Relaxed surfaces of YZrB4 (P6/mmm)

Miller indices refer to the conventional cell with roughly a = 3.2 Å, c = 7.4 Å. A slab's termination, or an adsorbate's site, needn't be the most stable one. Unless it was free, the lattice is the bulk crystal's, which may come from another functional.

A (0001) slab (16 B, 4 Y and 4 Zr atoms), relaxed in r2SCAN:
24
Lattice="3.2201 0 0 0 5.5773 0 0 0 30.188" pbc="T T F"
Y 0 0 7.809
B 1.61 0.958 9.618
B 0 1.868 9.64
B 0 3.709 9.64
B 1.61 4.619 9.618
Zr 0 0 11.357
Zr 1.61 2.789 11.369
B 1.61 0.934 13.122
B 0 1.861 13.123
B 0 3.716 13.123
B 1.61 4.643 13.122
Y 0 0 15.078
Y 1.61 2.789 15.11
B 1.61 0.927 17.065
B 0 1.854 17.066
B 0 3.723 17.066
B 1.61 4.65 17.065
Zr 0 0 18.819
Zr 1.61 2.789 18.831
B 1.61 0.921 20.548
B 1.61 4.657 20.548
B 0 1.831 20.57
B 0 3.747 20.57
Y 1.61 2.789 22.379

A (0001) slab (8 B, 2 Y and 2 Zr atoms), relaxed in r2SCAN with the first 6 atoms held:
12
Lattice="3.2201 0 0 -1.61 2.7887 0 0 0 28.2164" pbc="T T F"
B 1.61 0.93 11.151
B 0 1.859 11.151
Y 0 0 13.122
B 1.61 0.93 15.094
B 0 1.859 15.094
Zr 0 0 16.844
B 1.61 0.93 7.75
B 0 1.859 7.75
Zr 0 0 9.349
B 1.61 0.93 18.606
B 0 1.859 18.606
Y 0 0 20.491

A (10-12) slab (20 B, 5 Y and 5 Zr atoms), relaxed in r2SCAN:
30
Lattice="3.2201 0 0 0 9.3016 0 0 0 25.1035" pbc="T T F"
B 1.61 3.858 7.891
Y 0 6.013 7.917
B 0 8.77 8.009
Zr 1.61 1.292 8.109
B 0 3.31 8.367
B 1.61 8.162 8.57
B 0 2.129 9.895
B 1.61 6.958 9.98
Y 1.61 4.313 10.343
Zr 0 8.915 10.386
B 1.61 1.582 10.616
B 0 6.406 10.716
B 1.61 0.481 12.14
B 0 5.293 12.22
Y 0 2.613 12.552
Zr 1.61 7.264 12.552
B 0 9.235 12.883
B 1.61 4.746 12.963
B 0 8.122 14.387
B 1.61 3.644 14.488
Zr 0 5.613 14.718
Y 1.61 0.914 14.76
B 1.61 7.57 15.123
B 0 3.098 15.208
B 1.61 6.366 16.534
B 0 1.917 16.736
Zr 1.61 3.934 16.995
B 0 5.758 17.095
B 1.61 1.368 17.212
Y 0 8.515 17.186

A (10-13) slab (48 B, 12 Y and 12 Zr atoms), relaxed in r2SCAN:
72
Lattice="6.4401 0 0 1.61 11.1983 0 0 0 26.4224" pbc="T T F"
Y 6.442 0.422 7.643
B 3.219 2.764 8.171
B 6.438 2.795 8.186
B 1.63 2.088 8.648
B 4.811 2.088 8.648
Zr 1.611 4.514 8.604
Zr 4.828 4.512 8.606
B 1.61 7.027 8.891
B 4.828 7.025 8.889
B 6.436 6.406 9.24
B 3.223 6.417 9.251
Y 3.214 9.118 9.377
Y 6.445 9.119 9.38
B 1.625 0.623 9.724
B 4.816 0.625 9.726
B 1.61 11.122 10.292
B 4.829 11.109 10.323
Zr 3.219 2.448 10.536
Zr 6.441 2.443 10.531
B 3.218 4.982 10.515
B 6.441 4.993 10.526
B 1.609 4.321 11.128
B 4.83 4.324 11.128
Y 1.61 7.046 11.372
Y 4.83 7.046 11.38
B 1.612 9.716 11.525
B 4.828 9.729 11.542
B 6.44 9.029 12.149
B 3.22 9.029 12.153
Zr 1.613 0.361 12.298
Zr 4.827 0.361 12.296
B 1.609 2.931 12.401
B 4.831 2.936 12.401
B 3.218 2.241 13.013
B 6.441 2.247 13.021
Y 6.438 4.943 13.207
Y 3.222 4.953 13.216
B 3.219 7.649 13.401
B 6.442 7.655 13.41
B 1.611 6.966 14.021
B 4.829 6.961 14.021
Zr 1.607 9.536 14.125
Zr 4.833 9.536 14.127
B 3.221 0.867 14.273
B 6.44 0.868 14.27
B 1.608 0.181 14.897
B 4.832 0.168 14.88
Y 1.61 2.851 15.05
Y 4.83 2.851 15.042
B 1.611 5.576 15.294
B 4.83 5.573 15.294
B 3.219 4.904 15.897
B 6.442 4.915 15.907
Zr 6.441 7.448 15.886
Zr 3.219 7.454 15.891
B 3.22 9.973 16.131
B 6.441 9.986 16.099
B 1.595 9.273 16.698
B 4.844 9.271 16.697
Y 3.215 0.778 17.042
Y 6.446 0.779 17.046
B 3.224 3.491 17.182
B 6.437 3.48 17.172
B 1.61 2.87 17.531
B 4.832 2.871 17.534
Zr 1.609 5.383 17.818
Zr 4.833 5.385 17.816
B 1.59 7.808 17.775
B 4.85 7.809 17.775
B 3.222 7.101 18.237
B 6.441 7.132 18.251
Y 3.218 9.474 18.78

A (11-24) slab (36 B, 9 Y and 9 Zr atoms), relaxed in r2SCAN:
54
Lattice="5.5773 0 0 0 9.8432 0 0 0 25.1855" pbc="T T F"
Y 0 5.824 7.634
Zr 0 0.718 7.796
B 0.803 3.026 7.89
B 4.774 3.026 7.89
B 0.842 8.248 8.033
B 4.735 8.248 8.033
B 1.879 2.004 8.834
B 3.698 2.004 8.834
Y 2.789 4.573 8.838
Zr 2.789 9.464 8.926
B 1.847 7.143 9.004
B 3.73 7.143 9.004
B 0.917 0.976 10.107
B 4.66 0.976 10.107
Y 0 3.563 10.209
B 0.93 6.063 10.196
B 4.648 6.063 10.196
Zr 0 8.438 10.272
Y 2.789 2.476 11.343
B 1.874 9.764 11.303
B 3.704 9.764 11.303
B 1.868 5.003 11.405
B 3.709 5.003 11.405
Zr 2.789 7.368 11.38
B 0.942 8.716 12.549
B 4.635 8.716 12.549
Y 0 1.416 12.593
B 0.942 3.959 12.636
B 4.635 3.959 12.636
Zr 0 6.338 12.593
Y 2.789 0.356 13.843
Zr 2.789 5.307 13.806
B 1.868 7.673 13.78
B 3.709 7.673 13.78
B 1.874 2.911 13.883
B 3.704 2.911 13.883
Zr 0 4.237 14.913
B 0.93 6.612 14.989
B 4.648 6.612 14.989
Y 0 9.112 14.977
B 0.917 1.856 15.079
B 4.66 1.856 15.079
B 1.847 5.532 16.181
B 3.73 5.532 16.181
Zr 2.789 3.211 16.259
Y 2.789 8.102 16.348
B 1.879 0.828 16.352
B 3.698 0.828 16.352
B 0.842 4.428 17.152
B 4.735 4.428 17.152
B 0.803 9.649 17.295
B 4.774 9.649 17.295
Zr 0 2.114 17.389
Y 0 6.851 17.552
